Relaxed structures: Pm-3n V3Si(110) on Cmc21 BaMgF4(010)

3 cells of V3Si(110) on 4 of BaMgF4(010), with [1-11] along [100]; the film is strained by +1.5% and +0.7% in the plane and −0.9% along its normal. The learned potential PET-MAD placed the film on the substrate, for up to three pairs of terminations. DFT then relaxed up to 6 Å on each side of the interface, with the rest of the substrate held and the rest of the film rigid, and the same atoms of each slab alone.

The strained slab of Pm-3n V3Si(110) alone (24 Si and 72 V atoms), relaxed in r2SCAN+rVV10:
96
Lattice="8.217 0 0 0 11.5293 0 0 0 25.6" pbc="T T F"
Si 3.531 3.352 6.82
Si 7.441 3.484 6.82
Si 6.27 7.195 6.82
Si 1.963 7.327 6.82
Si 0.792 11.038 6.82
Si 4.702 11.171 6.82
V 2.677 1.064 7.393
V 5.555 1.929 7.393
V 5.416 4.907 7.393
V 0.077 5.772 7.393
V 8.155 8.751 7.393
V 2.816 9.615 7.393
V 0.007 1.496 8.224
V 1.377 3.417 8.214
V 2.746 5.339 8.224
V 4.116 7.26 8.214
V 5.485 9.182 8.224
V 6.855 11.103 8.214
V 4.04 0.111 9.127
V 4.191 2.878 9.127
V 6.779 3.954 9.127
V 6.93 6.721 9.127
V 1.301 7.797 9.127
V 1.452 10.565 9.127
Si 2.043 1.51 9.897
Si 6.189 1.481 9.897
Si 0.711 5.324 9.897
Si 4.782 5.353 9.897
Si 3.45 9.167 9.897
Si 7.521 9.196 9.897
V 8.214 0.07 10.678
V 0.018 2.921 10.678
V 2.736 3.913 10.678
V 2.757 6.764 10.678
V 5.475 7.756 10.678
V 5.496 10.607 10.678
V 4.116 1.494 11.523
V 5.485 3.417 11.534
V 6.855 5.338 11.523
V 0.007 7.26 11.534
V 1.377 9.181 11.523
V 2.746 11.103 11.534
V 6.857 1.007 12.36
V 1.374 1.98 12.36
V 1.379 4.85 12.36
V 4.113 5.823 12.36
V 4.118 8.693 12.36
V 6.852 9.666 12.36
Si 3.431 3.416 13.169
Si 7.538 3.415 13.169
Si 2.06 7.258 13.169
Si 6.17 7.259 13.169
Si 0.692 11.102 13.169
Si 4.799 11.101 13.169
V 2.753 1.008 13.944
V 5.479 1.982 13.941
V 5.492 4.851 13.944
V 0.001 5.825 13.941
V 0.014 8.694 13.944
V 2.74 9.668 13.941
V 0.006 1.496 14.771
V 1.377 3.418 14.762
V 2.745 5.339 14.771
V 4.116 7.261 14.762
V 5.484 9.182 14.771
V 6.855 11.104 14.762
V 4.126 0.047 15.638
V 4.103 2.943 15.639
V 6.865 3.89 15.638
V 6.842 6.786 15.639
V 1.387 7.733 15.638
V 1.364 10.629 15.639
Si 2.054 1.501 16.354
Si 6.172 1.489 16.352
Si 0.694 5.332 16.352
Si 4.793 5.344 16.354
Si 3.433 9.175 16.352
Si 7.532 9.187 16.354
V 8.146 0.108 17.331
V 0.083 2.883 17.335
V 2.668 3.951 17.331
V 2.822 6.726 17.335
V 5.407 7.795 17.331
V 5.561 10.569 17.335
V 4.111 1.489 17.907
V 5.485 3.418 17.905
V 6.85 5.332 17.907
V 0.007 7.261 17.905
V 1.372 9.175 17.907
V 2.746 11.105 17.905
V 6.74 1.09 18.736
V 1.494 1.901 18.741
V 1.262 4.933 18.736
V 4.233 5.745 18.741
V 4.002 8.776 18.736
V 6.972 9.588 18.741
